Relaxed crystal structures

GeSi (P-3m1), relaxed in r2SCAN:
{"group": "P-3m1", "cell": {"a": 3.927, "c": 19.248}, "sites": [["Si", "2d", "1/3", "2/3", 0.0197], ["Si", "2d", "1/3", "2/3", 0.1424], ["Si", "2c", 0, 0, 0.1816], ["Ge", "2c", 0, 0, 0.3064], ["Ge", "2d", "2/3", "1/3", 0.3508], ["Ge", "2d", "2/3", "1/3", 0.478]]}

Ge2Si (Cmcm), relaxed in r2SCAN:
{"group": "Cmcm", "cell": {"a": 3.937, "b": 11.048, "c": 12.891}, "sites": [["Ge", "8f", 0, 0.2439, 0.5574], ["Si", "8f", 0, 0.5713, 0.3411], ["Ge", "8f", 0, 0.0274, 0.5935]]}

SnSi5 (P-3m1), relaxed in r2SCAN:
{"group": "P-3m1", "cell": {"a": 3.979, "c": 19.561}, "sites": [["Sn", "2c", 0, 0, 0.0717], ["Si", "2d", "1/3", "2/3", 0.1233], ["Si", "2d", "1/3", "2/3", 0.2431], ["Si", "2d", "2/3", "1/3", 0.281], ["Si", "2d", "2/3", "1/3", 0.4017], ["Si", "2c", 0, 0, 0.4397]]}

SnGeSi4 (P-3m1), relaxed in r2SCAN:
{"group": "P-3m1", "cell": {"a": 4.008, "c": 19.699}, "sites": [["Ge", "2d", "1/3", "2/3", 0.021], ["Sn", "2d", "1/3", "2/3", 0.155], ["Si", "2c", 0, 0, 0.2052], ["Si", "2c", 0, 0, 0.3243], ["Si", "2d", "2/3", "1/3", 0.3615], ["Si", "2d", "2/3", "1/3", 0.4814]]}

SnSi4 (Cmcm), relaxed in r2SCAN:
{"group": "Cmcm", "cell": {"a": 4.009, "b": 30.025, "c": 7.691}, "sites": [["Sn", "8f", 0, 0.0434, 0.0657], ["Si", "8f", 0.5, 0.0937, 0.0036], ["Si", "4c", 0.5, 0.1402, 0.25], ["Si", "4c", 0.5, 0.1374, 0.75], ["Si", "4c", 0, 0.1834, 0.25], ["Si", "4c", 0, 0.1818, 0.75], ["Si", "8f", 0, 0.2281, 0.9996]]}

SnSi4 (R-3m), relaxed in r2SCAN:
{"group": "R-3m", "cell": {"a": 4.006, "c": 49.235}, "sites": [["Sn", "6c", 0, 0, 0.0285], ["Si", "6c", 0, 0, 0.382], ["Si", "6c", 0, 0, 0.4297], ["Si", "6c", 0, 0, 0.7779], ["Si", "6c", 0, 0, 0.8259]]}

SnGe2Si5 (R-3m), relaxed in r2SCAN:
{"group": "R-3m", "cell": {"a": 3.987, "c": 78.384}, "sites": [["Ge", "6c", 0, 0, 0.0157], ["Ge", "6c", 0, 0, 0.3596], ["Sn", "6c", 0, 0, 0.3933], ["Si", "6c", 0, 0, 0.7394], ["Si", "6c", 0, 0, 0.7693], ["Si", "6c", 0, 0, 0.112], ["Si", "6c", 0, 0, 0.1422], ["Si", "6c", 0, 0, 0.4849]]}

SnGe2Si3 (P-3m1), relaxed in r2SCAN:
{"group": "P-3m1", "cell": {"a": 4.026, "c": 19.858}, "sites": [["Ge", "2d", "1/3", "2/3", 0.0207], ["Sn", "2d", "1/3", "2/3", 0.1537], ["Ge", "2c", 0, 0, 0.2062], ["Si", "2c", 0, 0, 0.3265], ["Si", "2d", "2/3", "1/3", 0.3628], ["Si", "2d", "2/3", "1/3", 0.4817]]}

SnGeSi4 (R-3m), relaxed in r2SCAN:
{"group": "R-3m", "cell": {"a": 4.004, "c": 59.162}, "sites": [["Ge", "6c", 0, 0, 0.6736], ["Sn", "6c", 0, 0, 0.7184], ["Si", "6c", 0, 0, 0.4019], ["Si", "6c", 0, 0, 0.4415], ["Si", "6c", 0, 0, 0.1205], ["Si", "6c", 0, 0, 0.1604]]}

SnGeSi4 (P2/m), relaxed in r2SCAN:
{"group": "P2/m", "cell": {"a": 7.761, "b": 3.997, "c": 17.932, "beta": 96.18}, "sites": [["Sn", "2m", 0.0863, 0, 0.0727], ["Sn", "2m", 0.4502, 0, 0.0726], ["Ge", "2n", 0.0436, 0.5, 0.1605], ["Ge", "2n", 0.5374, 0.5, 0.1602], ["Si", "2n", 0.3109, 0.5, 0.2409], ["Si", "2n", 0.8088, 0.5, 0.2355], ["Si", "2m", 0.3291, 0, 0.3138], ["Si", "2m", 0.8272, 0, 0.3101], ["Si", "2m", 0.0951, 0, 0.3876], ["Si", "2m", 0.5992, 0, 0.3885], ["Si", "2n", 0.1137, 0.5, 0.4613], ["Si", "2n", 0.6174, 0.5, 0.4627]]}

SnGeSi4 (P2/m), relaxed in r2SCAN:
{"group": "P2/m", "cell": {"a": 7.75, "b": 4.005, "c": 18.165, "beta": 96.18}, "sites": [["Sn", "2m", 0.2038, 0, 0.0788], ["Sn", "2m", 0.8349, 0, 0.0786], ["Ge", "2n", 0.2904, 0.5, 0.1647], ["Ge", "2n", 0.7905, 0.5, 0.1643], ["Si", "2n", 0.0599, 0.5, 0.2432], ["Si", "2n", 0.5599, 0.5, 0.2401], ["Si", "2m", 0.0781, 0, 0.3154], ["Si", "2m", 0.5783, 0, 0.3132], ["Si", "2m", 0.3482, 0, 0.3893], ["Si", "2m", 0.8461, 0, 0.3899], ["Si", "2n", 0.3666, 0.5, 0.4619], ["Si", "2n", 0.8645, 0.5, 0.4629]]}
